Relaxed structures: P4/mmm CoPt(100) on I-43d Bi4Ge3O12(110)

8 cells of CoPt(100) on 1 of Bi4Ge3O12(110), with [01-1] along [1-1-1]; the film is strained by −0.3% and −2.1% in the plane and +1.3% along its normal. The learned potential PET-MAD placed the film on the substrate, for up to three pairs of terminations. DFT then relaxed up to 6 Å on each side of the interface, with the rest of the substrate held and the rest of the film rigid, and the same atoms of each slab alone.

The interface (20 Bi, 40 Co, 15 Ge, 60 O and 40 Pt atoms), relaxed in r2SCAN+rVV10:
175
Lattice="9.0655 0 0 -3.0218 8.5471 0 0 0 44.8" pbc="T T F"
O -0.522 5.05 6.626
O 4.325 2.734 7.139
Bi 6.123 1.476 7.166
O -0.042 2.118 7.512
Ge -0.662 3.753 7.735
Bi 0.481 6.662 8.057
O 6.802 3.193 8.305
O 4.332 8.471 8.443
O 4.68 0.608 8.561
Ge 3.792 2.171 8.687
O 2.119 2.22 9.107
O 0.114 4.721 9.062
Bi 0.384 0.941 9.223
O 5.021 5.793 9.167
O 2.286 6.306 9.228
Ge 3.891 7.072 9.432
O -0.602 7.506 9.72
O 4.424 2.897 10.163
Bi 5.996 4.375 10.393
Bi 1.683 4.272 10.547
O 0.12 2.567 10.804
O 3.914 7.711 11.084
Ge -0.724 6.911 11.383
O 6.667 6.494 11.617
Bi 5.073 0.734 11.676
O 0.231 5.469 11.704
O 6.624 2.236 11.872
O 4.579 4.805 12.074
Ge -0.755 2.137 12.29
O -0.094 8.079 12.53
O -0.094 0.56 12.69
O 2.07 4.037 12.931
Bi 5.039 7.126 12.9
O 3.974 1.998 13.1
Ge 3.777 3.739 13.215
O 2.927 8.455 13.5
O -0.559 3.107 13.74
Bi 2.017 0.704 14.14
Bi 0.507 4.978 14.14
O -2.07 7.381 14.541
O 4.438 4.181 14.781
Ge 2.266 8.013 15.066
O 2.463 6.272 15.181
Bi 6.55 2.853 15.381
O 0.559 8.31 15.35
O -1.605 4.833 15.591
O 1.416 3.806 15.751
Ge -2.266 6.41 15.991
O 6.138 0.467 16.231
O 5.092 6.508 16.391
O 1.605 1.161 16.632
Bi 3.528 4.99 16.601
O 8.114 2.276 16.801
Ge 0.755 2.671 16.916
O 5.485 3.441 17.201
O -1.417 6.919 17.441
Bi 3.013 0 17.841
Bi 7.546 0 17.841
O 3.116 6.919 18.242
O 0.952 3.441 18.482
Ge 5.288 2.671 18.767
O 3.581 2.276 18.882
O 6.138 1.161 19.051
Bi -1.004 4.99 19.082
O 0.559 6.508 19.292
O 1.605 0.467 19.452
Ge 2.264 6.393 19.669
O 5.965 3.842 19.883
O 2.95 4.854 20.111
Bi 2.041 2.866 20.303
O 5.089 8.366 20.308
O -2.214 6.262 20.369
Ge -2.279 7.999 20.597
O -0.029 4.482 21.029
O 2.342 7.429 21.105
Bi 6.673 0.814 21.578
Bi 5.141 4.917 21.574
O 4.117 2.942 21.721
O -0.449 2.033 22.195
O -1.55 8.274 22.168
Ge -0.759 3.768 22.473
Bi 0.667 7.151 22.531
O 6.6 3.896 22.658
O 4.604 8.009 22.993
O 4.452 0.499 23.058
Ge 3.78 2.087 23.213
O 2.028 2.216 23.346
O 0.022 4.577 23.834
Bi 0.356 0.779 23.87
O 2.252 6.686 24.009
Bi 2.255 4.397 24.402
O 5.065 5.908 24.525
Ge 3.932 7.316 24.546
O 7.362 1.599 24.738
O 4.334 2.921 24.653
Co 0.05 4.611 25.945
Co 6.419 0.477 26.039
Co 4.877 4.572 26.005
Co 6.319 6.669 26.023
Co 1.68 6.842 26.015
Co 1.827 0.206 26.222
Co 3.305 2.283 26.205
Co 7.792 2.561 26.199
Pt 1.01 2.448 27.21
Pt 2.469 4.608 27.209
Pt 8.63 0.268 27.35
Pt -0.476 6.687 27.311
Pt 3.989 6.765 27.306
Pt 4.111 0.269 27.354
Pt 5.542 2.467 27.421
Pt 7.013 4.615 27.359
Co 1.792 0.333 28.743
Co 6.328 0.322 28.702
Co 7.821 2.437 28.701
Co 3.262 2.476 28.687
Co 0.236 4.566 28.666
Co 4.729 4.616 28.651
Co 1.756 6.701 28.703
Co 6.281 6.717 28.718
Pt 4.031 0.314 30.045
Pt 8.561 0.312 30.046
Pt 1 2.453 30.013
Pt 2.504 4.584 30
Pt 7.045 4.585 30.047
Pt -0.502 6.716 30.03
Pt 4.023 6.718 30.02
Pt 5.528 2.454 30.062
Co 1.758 0.312 31.358
Co 6.291 0.312 31.358
Co 3.269 2.449 31.358
Co 7.801 2.449 31.358
Co 0.247 4.586 31.358
Co 4.78 4.586 31.358
Co 1.758 6.722 31.358
Co 6.291 6.722 31.358
Pt 4.024 0.312 32.711
Pt 8.557 0.312 32.711
Pt 1.002 2.449 32.711
Pt 5.535 2.449 32.711
Pt 2.513 4.586 32.711
Pt 7.046 4.586 32.711
Pt -0.508 6.722 32.711
Pt 4.024 6.722 32.711
Co 1.758 0.312 34.064
Co 6.291 0.312 34.064
Co 3.269 2.449 34.064
Co 7.801 2.449 34.064
Co 0.247 4.586 34.064
Co 4.78 4.586 34.064
Co 1.758 6.722 34.064
Co 6.291 6.722 34.064
Pt 4.024 0.312 35.417
Pt 8.557 0.312 35.417
Pt 1.002 2.449 35.417
Pt 5.535 2.449 35.417
Pt 2.513 4.586 35.417
Pt 7.046 4.586 35.417
Pt -0.508 6.722 35.417
Pt 4.024 6.722 35.417
Co 1.758 0.312 36.77
Co 6.291 0.312 36.77
Co 3.269 2.449 36.77
Co 7.801 2.449 36.77
Co 0.247 4.586 36.77
Co 4.78 4.586 36.77
Co 1.758 6.722 36.77
Co 6.291 6.722 36.77
Pt 4.024 0.312 38.123
Pt 8.557 0.312 38.123
Pt 1.002 2.449 38.123
Pt 5.535 2.449 38.123
Pt 2.513 4.586 38.123
Pt 7.046 4.586 38.123
Pt -0.508 6.722 38.123
Pt 4.024 6.722 38.123

The strained slab of P4/mmm CoPt(100) alone (40 Co and 40 Pt atoms), relaxed in r2SCAN+rVV10:
80
Lattice="9.0655 0 0 -3.0218 8.5471 0 0 0 25.6" pbc="T T F"
Co 1.757 0.355 6.986
Co 6.29 0.355 6.986
Co 3.268 2.491 6.986
Co 7.801 2.491 6.986
Co 0.246 4.628 6.986
Co 4.779 4.628 6.986
Co 1.757 6.765 6.986
Co 6.29 6.765 6.986
Pt 4.027 0.36 8.055
Pt 8.56 0.36 8.055
Pt 1.005 2.497 8.055
Pt 5.538 2.497 8.055
Pt 2.516 4.634 8.055
Pt 7.049 4.634 8.055
Pt -0.505 6.771 8.055
Pt 4.027 6.771 8.055
Co 1.755 0.352 9.49
Co 6.288 0.352 9.49
Co 3.266 2.489 9.49
Co 7.799 2.489 9.49
Co 0.244 4.625 9.49
Co 4.777 4.625 9.49
Co 1.755 6.762 9.49
Co 6.288 6.762 9.49
Pt 4.02 0.35 10.802
Pt 8.553 0.35 10.803
Pt 0.998 2.487 10.802
Pt 5.531 2.487 10.803
Pt 2.509 4.624 10.802
Pt 7.042 4.624 10.803
Pt -0.513 6.761 10.803
Pt 4.02 6.761 10.803
Co 1.756 0.354 12.123
Co 6.289 0.354 12.123
Co 3.267 2.491 12.123
Co 7.8 2.491 12.123
Co 0.245 4.628 12.123
Co 4.778 4.628 12.123
Co 1.756 6.764 12.123
Co 6.289 6.764 12.123
Pt 4.023 0.354 13.476
Pt 8.556 0.354 13.476
Pt 1.001 2.491 13.476
Pt 5.534 2.491 13.476
Pt 2.512 4.628 13.476
Pt 7.045 4.628 13.476
Pt -0.51 6.764 13.476
Pt 4.023 6.764 13.476
Co 1.756 0.354 14.83
Co 6.289 0.354 14.83
Co 3.267 2.491 14.83
Co 7.8 2.491 14.83
Co 0.245 4.628 14.83
Co 4.778 4.628 14.83
Co 1.756 6.764 14.83
Co 6.289 6.764 14.83
Pt 4.023 0.354 16.183
Pt 8.556 0.354 16.183
Pt 1.001 2.491 16.183
Pt 5.534 2.491 16.183
Pt 2.512 4.628 16.183
Pt 7.045 4.628 16.183
Pt -0.51 6.764 16.183
Pt 4.023 6.764 16.183
Co 1.756 0.354 17.536
Co 6.289 0.354 17.536
Co 3.267 2.491 17.536
Co 7.8 2.491 17.536
Co 0.245 4.628 17.536
Co 4.778 4.628 17.536
Co 1.756 6.764 17.536
Co 6.289 6.764 17.536
Pt 4.023 0.354 18.889
Pt 8.556 0.354 18.889
Pt 1.001 2.491 18.889
Pt 5.534 2.491 18.889
Pt 2.512 4.628 18.889
Pt 7.045 4.628 18.889
Pt -0.51 6.764 18.889
Pt 4.023 6.764 18.889

The interface (20 Bi, 40 Co, 15 Ge, 60 O and 40 Pt atoms), relaxed in r2SCAN+rVV10:
175
Lattice="9.0655 0 0 -3.0218 8.5471 0 0 0 44.8" pbc="T T F"
Bi 5.073 5.189 6.739
O -1.287 8.081 6.713
O 3.769 3.574 6.937
O -0.347 1.881 6.958
O 3.972 7.096 7.224
Bi 0.608 7.351 7.345
O 4.489 0.717 7.612
Ge -0.754 3.341 7.669
O 6.662 3.804 7.696
Ge 3.784 2.236 8.079
O 0.282 4.64 8.061
Bi 0.719 0.427 8.268
O 2.104 2.038 8.576
O 4.859 5.429 8.852
Ge 3.72 6.842 8.943
O 2.05 6.434 9.215
O -0.496 7.616 9.197
O 4.614 2.66 9.594
Bi 1.54 4.257 9.856
O -0.164 2.74 10.107
Bi 6.154 4.168 10.111
O 4.165 7.857 10.29
Ge -0.712 6.901 10.779
Bi 5.021 0.708 11.047
O 6.664 6.498 10.964
O 0.082 5.369 11.056
O 6.562 2.21 11.448
O 4.602 4.797 11.479
Ge -0.755 2.137 11.664
O -0.094 8.079 11.904
O -0.094 0.56 12.064
O 2.07 4.037 12.305
Bi 5.039 7.126 12.274
O 3.974 1.998 12.474
Ge 3.777 3.739 12.589
O 2.927 8.455 12.874
O -0.559 3.107 13.114
Bi 2.017 0.704 13.514
Bi 0.507 4.978 13.514
O -2.07 7.381 13.915
O 4.438 4.181 14.155
Ge 2.266 8.013 14.44
O 2.463 6.272 14.555
O 0.559 8.31 14.724
Bi 6.55 2.853 14.755
O -1.605 4.833 14.965
O 1.416 3.806 15.125
Ge -2.266 6.41 15.365
O 6.138 0.467 15.605
O 5.092 6.508 15.765
O 1.605 1.161 16.006
Bi 3.528 4.99 15.975
O 8.114 2.276 16.175
Ge 0.755 2.671 16.29
O 5.485 3.441 16.575
O -1.417 6.919 16.815
Bi 3.013 0 17.215
Bi 7.546 0 17.215
O 3.116 6.919 17.616
O 0.952 3.441 17.856
Ge 5.288 2.671 18.141
O 3.581 2.276 18.256
O 6.138 1.161 18.425
Bi -1.004 4.99 18.456
O 0.559 6.508 18.666
O 1.605 0.467 18.826
Ge 2.255 6.456 19.082
O 5.998 3.764 19.29
O 2.887 4.85 19.422
Bi 2.001 2.856 19.67
O -2.061 6.269 19.88
O 5.145 8.317 19.869
Ge -2.208 8.008 20.039
O -0.005 4.264 20.23
O 2.545 7.416 20.53
Bi 4.945 5.005 20.764
Bi 6.535 0.739 20.995
O 3.794 3.225 21.464
O -1.509 8.432 21.618
Ge -0.696 3.843 21.766
O -0.226 2.154 21.866
O 6.6 3.854 21.96
Bi 0.698 7.095 22.546
O 4.623 0.774 22.656
O 5.249 6.064 22.791
O 7.414 0.025 22.911
Ge 3.913 2.338 22.981
O -0.23 4.932 23.036
Bi 0.553 0.788 23.282
O 2.465 6.482 23.588
O 2.319 2.152 23.751
Ge 4.106 7.047 23.834
Bi 6.51 4.823 24.052
O 4.784 3.382 24.15
O -0.324 7.413 24.36
Pt 2.274 2.134 25.918
Pt 6.804 2.142 25.95
Pt 3.866 4.193 25.947
Pt 0.639 6.52 25.944
Pt 5.173 6.493 25.919
Pt -0.623 4.205 25.96
Pt -2.202 8.494 25.977
Pt 2.341 8.523 25.963
Co 0.016 2.084 27.249
Co 1.583 4.316 27.231
Co 3.057 0.043 27.302
Co 7.587 0.042 27.283
Co 4.559 2.106 27.284
Co 6.103 4.287 27.288
Co -1.508 6.374 27.325
Co 2.98 6.355 27.259
Pt 6.82 2.136 28.621
Pt 2.273 2.154 28.578
Pt -0.701 4.249 28.611
Pt 3.8 4.281 28.589
Pt 0.793 6.389 28.602
Pt 5.313 6.405 28.62
Pt -2.252 8.544 28.622
Pt 2.296 8.534 28.614
Co 0.032 2.13 29.977
Co 4.55 2.137 29.979
Co 1.545 4.271 29.985
Co 6.07 4.271 29.977
Co -1.481 6.402 29.975
Co 3.049 6.403 29.965
Co 0.021 8.543 29.97
Co 4.553 8.535 29.988
Pt 2.292 2.131 31.29
Pt 6.825 2.131 31.29
Pt -0.73 4.268 31.29
Pt 3.803 4.268 31.29
Pt 0.781 6.405 31.29
Pt 5.314 6.405 31.29
Pt -2.241 8.542 31.29
Pt 2.292 8.542 31.29
Co 0.026 2.131 32.643
Co 4.559 2.131 32.643
Co 1.537 4.268 32.643
Co 6.069 4.268 32.643
Co -1.485 6.405 32.643
Co 3.048 6.405 32.643
Co 0.026 8.542 32.643
Co 4.559 8.542 32.643
Pt 2.292 2.131 33.996
Pt 6.825 2.131 33.996
Pt -0.73 4.268 33.996
Pt 3.803 4.268 33.996
Pt 0.781 6.405 33.996
Pt 5.314 6.405 33.996
Pt -2.241 8.542 33.996
Pt 2.292 8.542 33.996
Co 0.026 2.131 35.349
Co 4.559 2.131 35.349
Co 1.537 4.268 35.349
Co 6.069 4.268 35.349
Co -1.485 6.405 35.349
Co 3.048 6.405 35.349
Co 0.026 8.542 35.349
Co 4.559 8.542 35.349
Pt 2.292 2.131 36.702
Pt 6.825 2.131 36.702
Pt -0.73 4.268 36.702
Pt 3.803 4.268 36.702
Pt 0.781 6.405 36.702
Pt 5.314 6.405 36.702
Pt -2.241 8.542 36.702
Pt 2.292 8.542 36.702
Co 0.026 2.131 38.055
Co 4.559 2.131 38.055
Co 1.537 4.268 38.055
Co 6.069 4.268 38.055
Co -1.485 6.405 38.055
Co 3.048 6.405 38.055
Co 0.026 8.542 38.055
Co 4.559 8.542 38.055

The strained slab of P4/mmm CoPt(100) alone (40 Co and 40 Pt atoms), relaxed in r2SCAN+rVV10:
80
Lattice="9.0655 0 0 -3.0218 8.5471 0 0 0 25.6" pbc="T T F"
Pt 2.292 2.133 6.808
Pt 6.824 2.133 6.808
Pt -0.73 4.269 6.808
Pt 3.803 4.269 6.808
Pt 0.781 6.406 6.808
Pt 5.314 6.406 6.808
Pt -2.241 8.543 6.808
Pt 2.292 8.543 6.808
Co 0.026 2.133 8.096
Co 4.558 2.133 8.096
Co 1.537 4.27 8.096
Co 6.069 4.27 8.096
Co -1.485 6.407 8.096
Co 3.048 6.407 8.096
Co 0.026 8.543 8.096
Co 4.558 8.543 8.096
Pt 2.292 2.133 9.453
Pt 6.824 2.133 9.453
Pt -0.73 4.269 9.453
Pt 3.803 4.269 9.453
Pt 0.781 6.406 9.453
Pt 5.314 6.406 9.453
Pt -2.241 8.543 9.453
Pt 2.292 8.543 9.453
Co 0.025 2.131 10.829
Co 4.557 2.131 10.829
Co 1.536 4.268 10.829
Co 6.068 4.268 10.829
Co -1.486 6.405 10.829
Co 3.046 6.405 10.829
Co 0.025 8.542 10.829
Co 4.557 8.542 10.829
Pt 2.291 2.132 12.123
Pt 6.824 2.132 12.123
Pt -0.73 4.269 12.123
Pt 3.802 4.269 12.123
Pt 0.78 6.406 12.123
Pt 5.313 6.406 12.123
Pt -2.241 8.542 12.123
Pt 2.291 8.542 12.123
Co 0.025 2.132 13.476
Co 4.558 2.132 13.476
Co 1.536 4.269 13.476
Co 6.069 4.269 13.476
Co -1.486 6.406 13.476
Co 3.047 6.406 13.476
Co 0.025 8.542 13.476
Co 4.558 8.542 13.476
Pt 2.291 2.132 14.83
Pt 6.824 2.132 14.83
Pt -0.73 4.269 14.83
Pt 3.802 4.269 14.83
Pt 0.78 6.406 14.83
Pt 5.313 6.406 14.83
Pt -2.241 8.542 14.83
Pt 2.291 8.542 14.83
Co 0.025 2.132 16.183
Co 4.558 2.132 16.183
Co 1.536 4.269 16.183
Co 6.069 4.269 16.183
Co -1.486 6.406 16.183
Co 3.047 6.406 16.183
Co 0.025 8.542 16.183
Co 4.558 8.542 16.183
Pt 2.291 2.132 17.536
Pt 6.824 2.132 17.536
Pt -0.73 4.269 17.536
Pt 3.802 4.269 17.536
Pt 0.78 6.406 17.536
Pt 5.313 6.406 17.536
Pt -2.241 8.542 17.536
Pt 2.291 8.542 17.536
Co 0.025 2.132 18.889
Co 4.558 2.132 18.889
Co 1.536 4.269 18.889
Co 6.069 4.269 18.889
Co -1.486 6.406 18.889
Co 3.047 6.406 18.889
Co 0.025 8.542 18.889
Co 4.558 8.542 18.889
